Relaxed surfaces of Mo3B2 (P4/mbm)

Miller indices refer to the conventional cell with roughly a = 6.0 Å, c = 3.1 Å. A slab's termination, or an adsorbate's site, needn't be the most stable one. Unless it was free, the lattice is the bulk crystal's, which may come from another functional.

A (201) slab (16 B and 24 Mo atoms), relaxed in r2SCAN:
40
Lattice="6.0102 0 0 0 8.7001 0 0 0 22.074" pbc="T T F"
B 3.713 2.665 7.409
B 5.302 7.015 7.409
Mo 4.176 0.367 7.643
Mo 4.84 4.717 7.643
Mo 5.999 2.303 7.771
Mo 3.016 6.654 7.771
B 2.327 1.774 8.002
B 0.678 6.124 8.002
Mo 2.036 4.104 8.172
Mo 0.969 8.454 8.172
B 5.351 0.654 9.522
B 3.665 5.004 9.522
Mo 4.102 2.654 9.702
Mo 4.913 7.004 9.702
Mo 3.002 0.207 9.887
Mo 0.003 4.557 9.887
Mo 1.042 2.052 10.24
Mo 1.963 6.402 10.24
B 2.35 4.063 10.428
B 0.655 8.413 10.428
B 5.355 2.957 11.646
B 3.661 7.307 11.646
Mo 4.968 0.619 11.834
Mo 4.047 4.969 11.834
Mo 3.008 2.464 12.187
Mo 6.007 6.814 12.187
Mo 1.908 0.016 12.372
Mo 1.097 4.366 12.372
B 0.66 2.016 12.552
B 2.346 6.366 12.552
Mo 5.041 2.917 13.902
Mo 3.974 7.267 13.902
B 3.683 0.896 14.072
B 5.332 5.246 14.072
Mo 0.011 0.367 14.303
Mo 2.994 4.717 14.303
Mo 1.835 2.303 14.431
Mo 1.17 6.653 14.431
B 2.297 0.005 14.665
B 0.708 4.355 14.665

A (201) slab with CO added as an adsorbate (16 B, 1 C, 24 Mo and 1 O atoms), relaxed in r2SCAN with the first 20 atoms held:
42
Lattice="6.0102 0 0 0 8.7001 0 0 0 22.074" pbc="T T F"
B 3.713 2.665 6.159
B 5.302 7.015 6.159
Mo 4.176 0.367 6.393
Mo 4.84 4.717 6.393
Mo 5.999 2.303 6.521
Mo 3.016 6.654 6.521
B 2.327 1.774 6.752
B 0.678 6.124 6.752
Mo 2.036 4.104 6.922
Mo 0.969 8.454 6.922
B 5.351 0.654 8.272
B 3.665 5.004 8.272
Mo 4.102 2.654 8.452
Mo 4.913 7.004 8.452
Mo 3.002 0.207 8.637
Mo 0.003 4.557 8.637
Mo 1.042 2.052 8.99
Mo 1.963 6.402 8.99
B 2.35 4.063 9.178
B 0.655 8.413 9.178
B 5.361 2.951 10.398
B 3.662 7.308 10.401
Mo 4.964 0.615 10.586
Mo 4.048 4.971 10.578
Mo 3.012 2.469 10.93
Mo 0.002 6.817 10.934
Mo 1.932 0.015 11.112
Mo 1.098 4.365 11.123
B 0.663 2.006 11.301
B 2.342 6.363 11.296
Mo 3.964 7.265 12.647
Mo 5.061 2.918 12.659
B 3.672 0.907 12.751
B 5.34 5.229 12.801
Mo 3.004 4.707 13.047
Mo 0.01 0.36 13.155
Mo 1.836 2.308 13.183
Mo 1.185 6.64 13.175
B 2.302 0.011 13.376
B 0.724 4.363 13.416
C 5.494 8.182 14.891
O 5.229 7.745 15.93

A (201) slab with CO added as an adsorbate (16 B, 1 C, 24 Mo and 1 O atoms), relaxed in r2SCAN with the first 20 atoms held:
42
Lattice="6.0102 0 0 0 8.7001 0 0 0 22.074" pbc="T T F"
B 3.713 2.665 6.159
B 5.302 7.015 6.159
Mo 4.176 0.367 6.393
Mo 4.84 4.717 6.393
Mo 5.999 2.303 6.521
Mo 3.016 6.654 6.521
B 2.327 1.774 6.752
B 0.678 6.124 6.752
Mo 2.036 4.104 6.922
Mo 0.969 8.454 6.922
B 5.351 0.654 8.272
B 3.665 5.004 8.272
Mo 4.102 2.654 8.452
Mo 4.913 7.004 8.452
Mo 3.002 0.207 8.637
Mo 0.003 4.557 8.637
Mo 1.042 2.052 8.99
Mo 1.963 6.402 8.99
B 2.35 4.063 9.178
B 0.655 8.413 9.178
B 5.345 2.955 10.385
B 3.656 7.304 10.392
Mo 4.972 0.629 10.602
Mo 4.051 4.946 10.587
Mo 2.986 2.455 10.914
Mo 6.006 6.802 10.921
Mo 1.896 0.036 11.127
Mo 1.064 4.339 11.135
B 0.653 2.023 11.313
B 2.346 6.355 11.301
Mo 3.975 7.272 12.636
B 3.662 0.845 12.745
Mo 4.994 2.895 12.804
B 5.36 5.258 12.762
Mo 2.99 4.749 13.025
Mo 0.011 0.339 13.056
Mo 1.874 2.285 13.237
Mo 1.174 6.644 13.175
B 0.728 4.363 13.411
B 2.302 8.681 13.406
C 3.856 2.824 14.436
O 3.077 2.625 15.332

A (201) slab with CO added as an adsorbate (16 B, 1 C, 24 Mo and 1 O atoms), relaxed in r2SCAN with the first 20 atoms held:
42
Lattice="6.0102 0 0 0 8.7001 0 0 0 22.074" pbc="T T F"
B 3.713 2.665 6.159
B 5.302 7.015 6.159
Mo 4.176 0.367 6.393
Mo 4.84 4.717 6.393
Mo 5.999 2.303 6.521
Mo 3.016 6.654 6.521
B 2.327 1.774 6.752
B 0.678 6.124 6.752
Mo 2.036 4.104 6.922
Mo 0.969 8.454 6.922
B 5.351 0.654 8.272
B 3.665 5.004 8.272
Mo 4.102 2.654 8.452
Mo 4.913 7.004 8.452
Mo 3.002 0.207 8.637
Mo 0.003 4.557 8.637
Mo 1.042 2.052 8.99
Mo 1.963 6.402 8.99
B 2.35 4.063 9.178
B 0.655 8.413 9.178
B 5.349 2.963 10.374
B 3.661 7.306 10.393
Mo 4.96 0.633 10.599
Mo 4.04 4.954 10.585
Mo 3.003 2.476 10.943
Mo 0 6.811 10.93
Mo 1.901 0.012 11.115
Mo 1.052 4.362 11.131
B 0.658 2.021 11.315
B 2.346 6.359 11.303
Mo 3.971 7.272 12.641
B 3.659 0.875 12.727
Mo 5.064 2.899 12.788
B 5.353 5.261 12.807
Mo 0.023 0.337 13.053
Mo 3.014 4.721 13.053
Mo 1.88 2.313 13.171
Mo 1.184 6.659 13.18
B 2.306 0.009 13.405
B 0.75 4.396 13.414
C 5.216 2.351 14.712
O 5.286 2.025 15.822

A (201) slab (16 B and 24 Mo atoms), relaxed in HSE06+D4 with the first 20 atoms held:
40
Lattice="6.0102 0 0 0 8.7001 0 0 0 22.074" pbc="T T F"
B 3.713 2.665 6.159
B 5.302 7.015 6.159
Mo 4.176 0.367 6.393
Mo 4.84 4.717 6.393
Mo 5.999 2.303 6.521
Mo 3.016 6.654 6.521
B 2.327 1.774 6.752
B 0.678 6.124 6.752
Mo 2.036 4.104 6.922
Mo 0.969 8.454 6.922
B 5.351 0.654 8.272
B 3.665 5.004 8.272
Mo 4.102 2.654 8.452
Mo 4.913 7.004 8.452
Mo 3.002 0.207 8.637
Mo 0.003 4.557 8.637
Mo 1.042 2.052 8.99
Mo 1.963 6.402 8.99
B 2.35 4.063 9.178
B 0.655 8.413 9.178
B 5.353 2.959 10.354
B 3.662 7.309 10.354
Mo 4.972 0.62 10.544
Mo 4.043 4.97 10.544
Mo 3.012 2.462 10.897
Mo 6.004 6.812 10.897
Mo 1.903 0.019 11.07
Mo 1.102 4.369 11.07
B 0.664 2.015 11.258
B 2.341 6.365 11.258
Mo 5.042 2.921 12.578
Mo 3.974 7.271 12.578
B 3.68 0.892 12.729
B 5.335 5.242 12.729
Mo 0.008 0.371 12.97
Mo 2.997 4.722 12.97
Mo 1.839 2.296 13.102
Mo 1.166 6.646 13.102
B 2.287 0 13.33
B 0.718 4.35 13.33
